Relaxed point defects in Ga2SiSe (I-42d)

Each is one defect in a periodic cell, named by the atoms that it adds and removes. Nearby atoms may have rearranged, and its site needn't be the most stable one. Unless it was free, the lattice is the bulk crystal's, which may come from another functional.

One interstitial B atom (BGa24Se12Si12, charge +1), loosely relaxed in r2SCAN:
49
Lattice="2.8395 -8.5186 -5.7403 2.8395 8.5186 -5.7403 8.5186 -2.8395 5.7403" pbc="T T T"
Si 5.384 -2.933 -8.67
Se 8.474 -0.027 -8.621
Si 5.631 2.849 -8.58
Ga 7.021 -1.698 -7.308
Ga 4.076 -4.174 -7.104
Ga 4.222 1.692 -7.028
Si 8.465 -2.85 -5.788
Se 5.623 -0.061 -5.811
Si 8.514 2.8 -5.774
Se 5.599 -5.674 -5.732
Si 14.172 -2.852 -5.701
Se 11.337 -0.022 -5.73
Ga 7.276 1.291 -4.417
Ga 4.055 -7.108 -4.267
Ga 7.219 -4.265 -4.339
Ga 12.792 -4.16 -4.26
Ga 4.06 -1.413 -4.326
Ga 9.753 -1.439 -4.335
B 2.975 4.282 -4.304
Ga 4.96 4.29 -4.312
Si 8.478 -5.674 -2.887
Se 5.667 -2.82 -2.944
Si 8.481 -0.06 -2.906
Si 2.772 0 -2.897
Si 8.515 5.661 -2.856
Se 11.287 -2.745 -2.798
Se 5.868 2.681 -2.777
Se 11.286 2.83 -2.833
Ga 4.355 -4.437 -1.545
Ga 7.041 -1.278 -1.451
Ga 9.789 1.314 -1.476
Ga 9.906 -10.119 -1.398
Ga 7.099 -6.989 -1.445
Ga 9.883 -4.397 -1.449
Ga 1.359 -1.269 -1.437
Ga 4.146 1.255 -1.409
Ga 7.129 4.423 -1.379
Se 3.101 -2.707 -0.15
Si 11.248 -5.665 0.039
Se 8.419 -2.871 -0.017
Si 5.673 0.054 -0.026
Se 8.485 2.881 0.024
Si 11.102 0.074 0.1
Ga 6.894 -4.293 1.435
Ga 6.917 1.47 1.411
Ga 10.017 -7.102 1.477
Ga 9.899 -1.466 1.469
Ga 4.502 -1.319 1.508
Se 8.393 -0.013 2.887

One interstitial B atom (BGa24Se12Si12, charge -1), loosely relaxed in r2SCAN:
49
Lattice="2.8395 -8.5186 -5.7403 2.8395 8.5186 -5.7403 8.5186 -2.8395 5.7403" pbc="T T T"
Si 5.645 0 -11.408
Se 8.494 0.029 -8.6
Si 5.658 -2.809 -8.525
Si 5.482 2.85 -8.438
Ga 7.022 -1.469 -7.12
Ga 4.393 -4.086 -6.939
Ga 3.909 1.717 -6.884
Si 8.501 -2.762 -5.754
Si 2.854 -2.833 -5.672
Se 5.582 0.074 -5.682
Se 5.762 -5.707 -5.575
Ga 7.257 1.423 -4.351
Ga 7.512 -4.435 -4.34
Ga 12.898 -4.267 -4.253
Ga 9.794 -1.382 -4.3
Ga 4.147 4.394 -4.279
Ga 3.991 -7.082 -4.164
Ga 4.145 -1.458 -4.248
Si 8.834 -6.033 -3.098
Se 5.727 -2.98 -2.994
Si 2.789 0.02 -2.993
Si 8.519 0.036 -2.87
Se 5.708 2.96 -2.944
Se 11.318 -2.825 -2.837
Ga 10.059 -4.654 -1.627
Ga 7.01 -1.327 -1.578
Ga 4.188 1.35 -1.571
Ga 7.099 4.655 -1.564
Ga 7.218 -6.923 -1.535
Ga 9.857 1.474 -1.489
Ga 9.996 -10.057 -1.416
Ga 4.238 -4.399 -1.45
Ga 1.419 -1.176 -1.423
Se 8.369 -3.171 -0.407
Si 5.654 0.062 -0.209
Se 8.47 3.107 -0.17
Si 5.694 -5.716 -0.091
Se 8.544 -8.499 0.004
Se 2.867 -2.757 -0.008
Si 10.95 0.357 0.315
Ga 9.748 -1.894 1.116
Ga 7.403 1.142 1.074
Ga 4.431 -1.251 1.33
Ga 6.865 -4.249 1.362
B 9.2 0.087 1.385
Ga 10.064 -7.071 1.481
Si 5.742 -2.656 2.743
Se 8.479 -5.57 2.83
Se 9.159 -0.34 3.399

One interstitial B atom (BGa24Se12Si12, atomic moments summing to 0.5 μB), loosely relaxed in r2SCAN:
49
Lattice="2.8395 -8.5186 -5.7403 2.8395 8.5186 -5.7403 8.5186 -2.8395 5.7403" pbc="T T T"
Si 5.388 -2.992 -8.675
Se 8.451 -0.019 -8.654
Si 5.617 2.84 -8.611
Ga 7.097 -1.803 -7.367
Ga 4.045 -4.21 -7.128
Ga 4.296 1.66 -7.008
Se 5.591 -5.7 -5.752
Si 8.5 -2.914 -5.779
Si 14.126 -2.858 -5.751
Se 5.663 -0.071 -5.791
Si 8.435 2.829 -5.781
Se 11.286 -0.016 -5.747
Si 2.785 2.975 -5.612
Ga 4.024 -7.107 -4.315
Ga 7.196 -4.28 -4.337
Ga 12.814 -4.217 -4.296
Ga 9.746 -1.476 -4.317
Ga 4.065 -1.408 -4.344
Ga 7.243 1.337 -4.336
B 3.275 4.3 -4.274
Ga 5.234 4.989 -3.654
Si 8.455 -5.687 -2.878
Se 5.658 -2.825 -2.946
Si 8.511 -0.058 -2.887
Si 2.759 0.005 -2.939
Se 11.246 2.838 -2.887
Si 8.399 5.619 -2.893
Se 11.325 -2.776 -2.795
Se 5.748 2.579 -2.756
Ga 4.253 -4.384 -1.524
Ga 9.882 -4.409 -1.453
Ga 7.049 -1.276 -1.459
Ga 1.317 -1.241 -1.525
Ga 9.811 -10.153 -1.428
Ga 7.027 -6.965 -1.449
Ga 4.157 1.18 -1.411
Ga 9.875 1.262 -1.433
Ga 7.066 4.283 -1.417
Se 2.978 -2.642 -0.283
Si 11.253 -5.679 0.029
Se 8.457 -2.84 -0.016
Si 5.669 0.02 -0.012
Se 8.502 2.808 0.023
Ga 6.858 -4.265 1.391
Ga 4.423 -1.365 1.421
Ga 9.987 -1.386 1.431
Ga 6.898 1.447 1.419
Ga 9.994 -7.111 1.457
Se 8.368 -0.053 2.872

One interstitial B atom (BGa24Se12Si12, charge +2, atomic moments summing to 0.6 μB), loosely relaxed in r2SCAN:
49
Lattice="2.8395 -8.5186 -5.7403 2.8395 8.5186 -5.7403 8.5186 -2.8395 5.7403" pbc="T T T"
Si 5.699 -2.791 -8.584
Si 5.703 2.77 -8.576
Ga 4.316 -4.1 -7.154
Ga 7.143 -1.547 -7.168
Ga 4.272 1.563 -7.119
Si 2.879 -8.485 -5.708
Se 5.71 -5.692 -5.744
Si 2.878 -2.902 -5.704
Si 8.514 -2.816 -5.694
Se 5.707 0.005 -5.693
Si 8.563 2.811 -5.713
Si 2.873 2.862 -5.7
Se 11.336 -0.024 -5.632
Ga 4.181 -7.116 -4.27
Ga 7.295 -4.346 -4.341
Ga 12.962 -4.187 -4.253
Ga 4.111 -1.405 -4.32
Ga 7.166 1.508 -4.293
Ga 4.122 4.34 -4.294
Ga 9.752 -1.463 -4.182
Se 5.776 -8.546 -2.909
Se 5.617 -3.004 -2.928
Si 2.866 -0.012 -2.855
Se 5.687 2.95 -2.854
Si 8.527 -5.711 -2.826
Se 11.351 -2.83 -2.802
Si 8.505 0.166 -2.767
Ga 4.256 1.371 -1.508
Ga 9.968 -10.057 -1.378
Ga 7.127 -7.019 -1.394
Ga 4.224 -4.493 -1.362
Ga 10.019 -4.49 -1.431
Ga 7.119 -1.897 -1.422
Ga 1.448 -1.239 -1.393
B 7.136 0.144 -1.403
Ga 7.14 4.501 -1.4
Ga 10.021 1.393 -1.321
Se 2.889 -2.821 -0.006
Si 5.756 0.168 -0.047
Se 8.57 2.942 0.047
Se 8.619 -2.983 0.102
Ga 4.514 -1.468 1.374
Ga 10.125 -7.148 1.486
Ga 6.975 -4.352 1.536
Ga 10.13 -1.371 1.497
Ga 7.087 1.51 1.491
Se 8.591 -5.684 2.92
Si 5.765 -2.819 2.885
Se 8.547 0.027 2.893

One interstitial Ni atom (Ga24NiSe12Si12, charge +2), relaxed in r2SCAN:
49
Lattice="2.8395 -8.5186 -5.7403 2.8395 8.5186 -5.7403 8.5186 -2.8395 5.7403" pbc="T T T"
Si 5.641 -2.937 -8.576
Se 8.502 -0.017 -8.594
Ga 7.064 -1.554 -7.205
Ga 4.242 1.593 -7.229
Ga 4.236 -4.201 -7.116
Se 5.678 -5.705 -5.699
Si 8.473 -2.854 -5.72
Si 2.843 -2.838 -5.733
Se 5.64 0.009 -5.749
Se 11.356 -0.015 -5.71
Si 8.523 2.824 -5.724
Ga 12.901 -4.157 -4.382
Ga 4.266 4.143 -4.44
Ga 4.113 -7.1 -4.267
Ga 7.229 -4.284 -4.275
Ga 4.116 -1.438 -4.295
Ga 9.778 -1.426 -4.328
Ga 7.243 1.404 -4.321
Si 2.848 -5.648 -2.86
Se 11.336 -2.866 -2.864
Se 5.683 -2.847 -2.868
Se 5.643 2.838 -2.858
Se 11.366 2.823 -2.853
Si 8.489 -5.703 -2.836
Si 2.842 -0.038 -2.844
Si 8.493 -0.034 -2.84
Ga 9.925 1.294 -1.482
Ga 7.049 4.492 -1.512
Ga 9.922 -10.085 -1.407
Ga 7.086 -6.986 -1.399
Ga 4.292 -4.418 -1.43
Ga 9.917 -4.442 -1.42
Ga 1.425 -1.313 -1.417
Ga 7.088 -1.314 -1.402
Ga 4.224 1.251 -1.403
Se 2.874 -2.851 0.012
Se 8.512 -2.87 0.012
Si 11.293 -0.06 0.039
Si 0.051 0.035 -0.014
Si 5.68 -0.008 0.002
Se 8.46 2.812 0.054
Ni 10.508 1.992 0.971
Ga 10.088 -7.101 1.431
Ga 6.954 -4.282 1.441
Ga 10.037 -1.487 1.491
Ga 4.411 -1.404 1.456
Ga 6.895 1.38 1.494
Si 5.711 -2.83 2.864
Se 8.496 -0.03 2.889

One interstitial Ni atom (Ga24NiSe12Si12, charge +4, atomic moments summing to 1.2 μB), relaxed in r2SCAN:
49
Lattice="2.8395 -8.5186 -5.7403 2.8395 8.5186 -5.7403 8.5186 -2.8395 5.7403" pbc="T T T"
Si 5.611 -2.954 -8.58
Se 8.505 -0.048 -8.611
Ga 7.093 -1.588 -7.223
Ga 4.297 1.573 -7.203
Ga 4.238 -4.24 -7.116
Se 5.664 -0.027 -5.758
Se 5.688 -5.725 -5.702
Si 2.856 -2.856 -5.737
Si 8.496 -2.879 -5.728
Se 11.363 -0.038 -5.711
Ga 7.268 1.379 -4.367
Ga 4.304 4.218 -4.423
Ga 4.12 -7.127 -4.295
Ga 7.231 -4.292 -4.304
Ga 12.916 -4.145 -4.32
Ga 4.127 -1.45 -4.319
Ga 9.808 -1.461 -4.329
Si 2.859 -5.669 -2.879
Se 5.707 -2.838 -2.883
Si 2.853 -0.041 -2.863
Si 8.515 -0.049 -2.854
Se 5.654 2.798 -2.91
Si 8.481 -5.699 -2.831
Se 11.349 -2.855 -2.823
Ga 4.325 -4.424 -1.5
Ga 1.432 -1.32 -1.452
Ga 9.89 1.36 -1.521
Ga 7.047 4.453 -1.543
Ga 9.896 -10.135 -1.398
Ga 7.113 -7.052 -1.434
Ga 9.928 -4.446 -1.425
Ga 7.111 -1.32 -1.418
Ga 4.216 1.248 -1.427
Si 5.704 -5.695 -0.019
Se 2.896 -2.865 -0.04
Se 8.52 -2.875 0.007
Si 11.254 -0.077 0.017
Si 0.054 -0.01 -0.012
Si 5.674 -0.025 -0.007
Se 8.469 2.804 0.114
Ni 10.541 1.919 0.902
Ga 10.088 -7.111 1.413
Ga 6.981 -4.3 1.406
Ga 4.404 -1.428 1.434
Ga 9.999 -1.479 1.498
Ga 6.899 1.321 1.505
Si 5.712 -2.864 2.842
Se 8.536 -5.689 2.859
Se 8.472 -0.063 2.931

One interstitial Ni atom (Ga24NiSe12Si12, charge -2), loosely relaxed in r2SCAN:
49
Lattice="2.8395 -8.5186 -5.7403 2.8395 8.5186 -5.7403 8.5186 -2.8395 5.7403" pbc="T T T"
Si 5.668 -2.846 -8.634
Se 8.484 0.004 -8.631
Si 5.646 2.847 -8.62
Ga 7.065 -1.565 -7.188
Ga 4.178 1.63 -7.184
Ga 4.306 -4.088 -7.109
Si 8.49 -2.852 -5.78
Se 5.613 -0.005 -5.785
Se 5.66 5.654 -5.756
Se 5.702 -5.663 -5.706
Si 2.86 -2.831 -5.724
Se 11.343 0.003 -5.749
Ga 9.742 -1.416 -4.359
Ga 7.215 1.397 -4.404
Ga 4.077 -7.078 -4.329
Ga 7.273 -4.253 -4.26
Ga 12.926 -4.228 -4.31
Ga 4.098 4.237 -4.327
Ga 4.168 -1.505 -4.248
Si 8.438 -0.022 -2.985
Si 8.597 -5.719 -2.913
Se 5.724 -2.863 -2.882
Se 11.328 -2.817 -2.893
Si 2.915 -0.053 -2.852
Se 5.68 2.845 -2.894
Ga 9.919 -10.102 -1.454
Ga 7.117 -6.931 -1.476
Ga 9.966 -4.469 -1.456
Ga 4.289 -4.392 -1.523
Ga 1.425 -1.268 -1.453
Ga 7.094 4.474 -1.492
Ga 9.79 1.157 -1.439
Ga 4.224 1.32 -1.45
Ga 7.648 -0.721 -0.851
Si 5.66 -5.682 -0.056
Se 8.518 2.968 -0.052
Se 8.547 -2.996 -0.016
Si 5.566 0.036 -0.022
Si 11.289 0.017 0.024
Ni 9.074 0.287 0.788
Ga 10.073 -7.063 1.44
Ga 6.943 -4.305 1.413
Ga 10.153 -1.657 1.393
Ga 4.367 -1.407 1.377
Ga 6.968 1.352 1.372
Si 5.678 -2.815 2.791
Se 8.512 -5.65 2.861
Se 8.645 -0.034 3.056
Si 8.52 -2.832 5.724

One interstitial Ni atom (Ga24NiSe12Si12, charge +1, atomic moments summing to 0.8 μB), relaxed in r2SCAN:
49
Lattice="2.8395 -8.5186 -5.7403 2.8395 8.5186 -5.7403 8.5186 -2.8395 5.7403" pbc="T T T"
Si 5.688 -2.933 -8.611
Se 8.506 -0.014 -8.607
Ga 7.066 -1.55 -7.2
Ga 4.238 1.591 -7.214
Ga 4.249 -4.158 -7.142
Se 5.675 -5.699 -5.712
Si 2.844 -2.845 -5.737
Si 8.469 -2.836 -5.731
Se 5.641 0.013 -5.745
Se 11.358 -0.017 -5.722
Si 2.823 2.783 -5.689
Si 8.511 2.822 -5.724
Se 5.703 5.658 -5.731
Ga 4.114 -7.095 -4.281
Ga 7.235 -4.277 -4.284
Ga 12.931 -4.19 -4.331
Ga 4.105 -1.429 -4.297
Ga 9.787 -1.434 -4.314
Ga 7.253 1.387 -4.303
Ga 4.253 4.184 -4.343
Si 2.844 -5.661 -2.867
Se 11.341 -2.87 -2.861
Se 5.678 -2.846 -2.868
Se 11.359 2.828 -2.865
Si 8.485 -5.696 -2.837
Si 2.834 -0.038 -2.843
Si 8.515 -0.042 -2.844
Se 5.673 2.802 -2.849
Ga 9.928 1.282 -1.46
Ga 7.037 4.479 -1.49
Ga 9.925 -10.094 -1.417
Ga 7.081 -6.978 -1.4
Ga 4.281 -4.419 -1.431
Ga 9.923 -4.441 -1.418
Ga 1.416 -1.309 -1.411
Ga 7.092 -1.302 -1.404
Ga 4.228 1.242 -1.403
Se 8.512 -2.866 0.016
Si 0.032 0.024 -0.006
Si 5.674 -0.012 0.004
Se 8.417 2.845 0.035
Ni 10.469 1.953 0.899
Ga 10.089 -7.102 1.433
Ga 6.944 -4.278 1.441
Ga 4.409 -1.422 1.443
Ga 10.052 -1.472 1.489
Ga 6.888 1.396 1.48
Si 5.693 -2.839 2.865
Se 8.491 -0.021 2.886

One interstitial Ni atom (Ga24NiSe12Si12, charge +3, atomic moments summing to 0.7 μB), relaxed in r2SCAN:
49
Lattice="2.8395 -8.5186 -5.7403 2.8395 8.5186 -5.7403 8.5186 -2.8395 5.7403" pbc="T T T"
Si 5.597 -2.933 -8.559
Se 8.493 -0.019 -8.596
Ga 7.086 -1.561 -7.211
Ga 4.284 1.596 -7.199
Ga 4.225 -4.225 -7.103
Se 5.681 -5.711 -5.696
Si 8.481 -2.868 -5.714
Si 2.844 -2.84 -5.729
Se 5.65 -0.001 -5.738
Se 11.353 -0.011 -5.704
Si 8.53 2.825 -5.737
Ga 4.289 4.23 -4.417
Ga 4.111 -7.106 -4.275
Ga 7.228 -4.292 -4.278
Ga 12.923 -4.136 -4.324
Ga 4.12 -1.443 -4.297
Ga 9.798 -1.438 -4.331
Ga 7.251 1.411 -4.336
Si 2.848 -5.646 -2.869
Se 5.697 -2.84 -2.873
Si 2.84 -0.037 -2.85
Se 5.632 2.821 -2.885
Si 8.495 -5.702 -2.835
Se 11.339 -2.842 -2.824
Si 8.495 -0.045 -2.845
Ga 4.316 -4.428 -1.466
Ga 9.895 1.357 -1.522
Ga 7.047 4.483 -1.531
Ga 9.902 -10.097 -1.386
Ga 7.095 -6.987 -1.402
Ga 9.922 -4.44 -1.417
Ga 1.419 -1.309 -1.426
Ga 7.091 -1.318 -1.401
Ga 4.215 1.243 -1.405
Se 8.512 -2.869 0.009
Se 2.888 -2.847 -0.015
Si 11.233 -0.059 0.022
Si 0.045 0.024 -0.009
Si 5.682 -0.01 0.001
Se 8.474 2.806 0.084
Ni 10.533 1.944 0.934
Ga 10.081 -7.103 1.427
Ga 6.947 -4.274 1.424
Ga 10.008 -1.487 1.507
Ga 4.401 -1.398 1.464
Ga 6.896 1.363 1.51
Se 8.522 -5.676 2.873
Si 5.71 -2.829 2.86
Se 8.478 -0.043 2.914

One interstitial Ni atom (Ga64NiSe32Si32), relaxed in r2SCAN:
129
Lattice="11.3582 11.3582 0 -11.3582 11.3582 0 0 11.3582 11.4806" pbc="T T T"
Si 0 5.68 0.002
Si 5.662 5.678 0.007
Se -2.836 8.508 0.003
Se 2.836 8.515 0.001
Se 8.392 8.558 0.032
Si -5.669 11.359 0.001
Si -0.004 11.359 0.006
Si 5.653 11.376 0.004
Se -2.842 14.186 0.011
Se 2.816 14.213 0
Se 8.523 14.189 0.005
Si 5.681 17.03 0.006
Si 0.019 17.014 0.061
Ni -0.932 18.988 0.797
Ga -1.264 4.258 1.436
Ga -4.41 7.093 1.439
Ga 1.265 7.099 1.439
Ga -6.927 9.938 1.435
Ga -1.269 9.936 1.439
Ga 4.404 9.938 1.439
Ga -10.079 12.8 1.433
Ga -4.415 12.777 1.443
Ga 1.261 12.78 1.441
Ga 6.958 12.764 1.44
Ga -6.954 15.615 1.439
Ga 4.423 15.597 1.436
Ga 1.386 18.428 1.423
Ga -1.232 21.344 1.424
Ga -1.278 15.595 1.465
Ga -4.457 18.45 1.458
Si 0.012 19.806 2.838
Si -0.002 8.519 2.876
Si 5.654 8.519 2.891
Se -2.845 11.347 2.875
Se -8.517 11.352 2.85
Se 2.836 11.358 2.871
Si -5.69 14.195 2.876
Si -0.003 14.182 2.895
Si 5.694 14.186 2.876
Si 11.354 14.197 2.876
Se -8.528 17.03 2.875
Se -2.859 17.025 2.879
Se 2.871 16.997 2.901
Se 8.52 17.028 2.873
Si 5.681 19.871 2.876
Se -2.832 22.689 2.878
Ga 1.416 21.128 4.241
Ga -1.419 7.248 4.312
Ga -4.259 9.779 4.308
Ga 1.419 9.786 4.305
Ga -7.109 12.925 4.309
Ga -1.428 12.919 4.322
Ga 4.266 12.926 4.313
Ga 1.418 15.449 4.322
Ga -9.944 15.463 4.308
Ga -4.271 15.463 4.307
Ga 7.105 15.461 4.31
Ga -7.115 18.607 4.322
Ga -1.416 18.594 4.316
Ga 4.267 18.6 4.319
Ga -4.263 21.132 4.31
Ga -1.421 24.279 4.311
Si 2.835 8.53 5.745
Se 0.006 11.351 5.748
Si -2.85 14.203 5.741
Se -5.687 17.028 5.748
Si -2.841 19.871 5.742
Si 2.815 19.875 5.719
Si 8.518 19.876 5.746
Se -5.671 22.708 5.746
Se 0.006 22.693 5.72
Se 5.676 22.708 5.738
Si -2.835 25.558 5.746
Si 2.827 25.553 5.744
Se 0.002 28.39 5.749
Si 2.848 14.194 5.753
Se 0.001 17.017 5.754
Se 5.699 17.031 5.759
Ga -1.566 9.937 7.17
Ga -4.118 12.785 7.169
Ga 1.578 12.771 7.183
Ga -7.264 15.612 7.18
Ga -1.574 15.61 7.181
Ga 4.115 15.617 7.186
Ga -4.105 18.45 7.175
Ga -9.788 18.469 7.167
Ga 1.569 18.456 7.172
Ga 7.262 18.46 7.194
Ga -7.248 21.296 7.183
Ga -1.569 21.294 7.17
Ga 4.079 21.3 7.159
Ga -4.103 24.136 7.178
Ga 1.553 24.133 7.173
Ga -1.574 26.977 7.188
Se 0.007 8.525 8.597
Si -2.829 11.374 8.593
Se 0.002 14.192 8.608
Si -2.839 17.034 8.613
Si 2.84 17.043 8.609
Si -8.516 17.061 8.603
Se -5.67 19.872 8.611
Se -0.002 19.871 8.611
Se 5.654 19.875 8.591
Si -8.512 22.716 8.619
Si -2.832 22.717 8.609
Si 2.829 22.724 8.608
Se -5.671 25.554 8.618
Se -0.006 25.557 8.62
Se 5.668 25.552 8.614
Si -2.828 28.4 8.638
Ga -1.42 12.634 10.042
Ga -4.257 15.765 10.048
Ga 1.421 15.773 10.045
Ga -7.08 18.3 10.04
Ga -1.418 18.3 10.044
Ga 4.254 18.307 10.046
Ga -9.939 21.444 10.047
Ga -4.249 21.448 10.045
Ga 1.415 21.452 10.047
Ga 7.05 21.509 9.993
Ga -7.091 23.981 10.049
Ga -1.42 23.982 10.05
Ga 4.231 24.001 10.049
Ga 1.41 27.178 10.035
Ga -1.402 29.674 10.033
Ga -4.257 27.132 10.068
Si 0.021 11.392 11.47
Se 2.848 14.199 11.475
Se -8.485 19.878 11.469

One interstitial Ni atom (Ga64NiSe32Si32, charge -1, atomic moments summing to 0.4 μB), loosely relaxed in r2SCAN:
129
Lattice="11.3582 11.3582 0 -11.3582 11.3582 0 0 11.3582 11.4806" pbc="T T T"
Si 5.666 5.683 0.007
Se -2.83 8.514 0.001
Se 2.84 8.519 0.003
Se 8.394 8.56 0.028
Si -5.668 11.364 0.001
Si -0.001 11.368 0.006
Se -2.839 14.193 0.01
Se 2.832 14.213 0.006
Se 8.519 14.195 0.003
Si 5.678 17.032 0.006
Si 0.025 17.026 0.055
Ni -0.934 18.987 0.799
Ga -1.262 4.261 1.435
Ga -4.414 7.097 1.435
Ga 1.266 7.103 1.438
Ga -6.931 9.942 1.434
Ga -1.258 9.94 1.438
Ga 4.416 9.945 1.438
Ga -10.085 12.797 1.421
Ga -4.411 12.781 1.438
Ga 1.266 12.789 1.437
Ga 6.948 12.769 1.442
Ga -6.941 15.614 1.435
Ga 4.436 15.593 1.443
Ga 1.384 18.43 1.424
Ga -4.453 18.461 1.448
Ga -1.208 21.34 1.431
Ga -1.265 15.604 1.461
Si 0.018 19.811 2.831
Si 0.001 8.523 2.877
Si 5.662 8.521 2.887
Se -8.523 11.356 2.853
Se -2.839 11.352 2.873
Se 2.84 11.363 2.873
Si -5.685 14.197 2.877
Si 0.005 14.191 2.892
Si 5.693 14.191 2.879
Si 11.356 14.197 2.872
Se -8.521 17.031 2.873
Se -2.854 17.036 2.875
Se 2.893 16.992 2.914
Se 8.518 17.033 2.872
Si 5.68 19.875 2.875
Se -2.825 22.694 2.871
Ga -1.421 7.255 4.312
Ga -4.259 9.782 4.306
Ga 1.425 9.789 4.303
Ga -7.109 12.929 4.307
Ga -1.417 12.924 4.316
Ga 4.268 12.933 4.316
Ga -9.944 15.464 4.306
Ga -4.261 15.469 4.299
Ga 1.429 15.453 4.323
Ga 7.101 15.461 4.312
Ga -7.109 18.614 4.317
Ga -1.407 18.607 4.314
Ga 4.276 18.592 4.32
Ga -4.256 21.137 4.304
Ga 1.413 21.115 4.254
Ga -1.42 24.283 4.311
Si 2.836 8.53 5.742
Se 0.009 11.355 5.745
Si -2.845 14.206 5.734
Si 8.523 14.207 5.742
Se -5.683 17.034 5.744
Se 0.007 17.025 5.75
Si -2.837 19.877 5.742
Si 2.83 19.881 5.718
Si 8.516 19.88 5.748
Se -5.668 22.709 5.743
Se 0.007 22.699 5.721
Se 5.672 22.71 5.736
Si 2.827 25.555 5.746
Se -0.001 28.392 5.746
Si 2.847 14.194 5.756
Se 5.702 17.034 5.757
Ga -1.569 9.944 7.172
Ga -4.115 12.79 7.166
Ga 1.586 12.767 7.183
Ga -7.265 15.622 7.179
Ga -1.57 15.612 7.172
Ga 4.116 15.621 7.18
Ga -9.787 18.471 7.169
Ga -4.1 18.454 7.176
Ga 1.581 18.461 7.169
Ga 7.268 18.459 7.197
Ga -7.248 21.298 7.178
Ga -1.568 21.302 7.169
Ga 4.075 21.297 7.159
Ga -4.098 24.141 7.176
Ga 1.553 24.133 7.176
Ga -1.584 26.979 7.187
Se 0.012 8.532 8.59
Si -2.845 11.373 8.595
Se 0.002 14.191 8.605
Si -2.831 17.036 8.61
Si 2.845 17.047 8.608
Si -8.527 17.057 8.61
Se -5.672 19.873 8.61
Se 0.004 19.877 8.609
Se 5.652 19.877 8.59
Si -8.505 22.719 8.621
Si -2.829 22.723 8.61
Si 2.835 22.729 8.608
Se -5.665 25.561 8.617
Se -0.012 25.562 8.616
Se 5.673 25.559 8.611
Si -2.821 28.413 8.64
Ga -1.428 12.632 10.034
Ga -4.257 15.776 10.046
Ga 1.426 15.771 10.04
Ga -7.087 18.301 10.041
Ga -1.411 18.303 10.042
Ga 4.259 18.309 10.046
Ga -9.935 21.448 10.043
Ga -4.249 21.451 10.044
Ga 1.421 21.461 10.049
Ga 7.042 21.49 9.996
Ga -7.082 23.985 10.044
Ga 1.403 27.16 10.049
Ga -1.385 29.675 10.034
Ga -1.419 23.989 10.05
Ga 4.239 24.004 10.052
Ga -4.25 27.144 10.066
Si 0.017 11.391 11.46
Si 0.005 17.04 11.479
Se -8.488 19.889 11.463
Si 5.659 22.741 11.476
Se -8.505 25.558 11.472
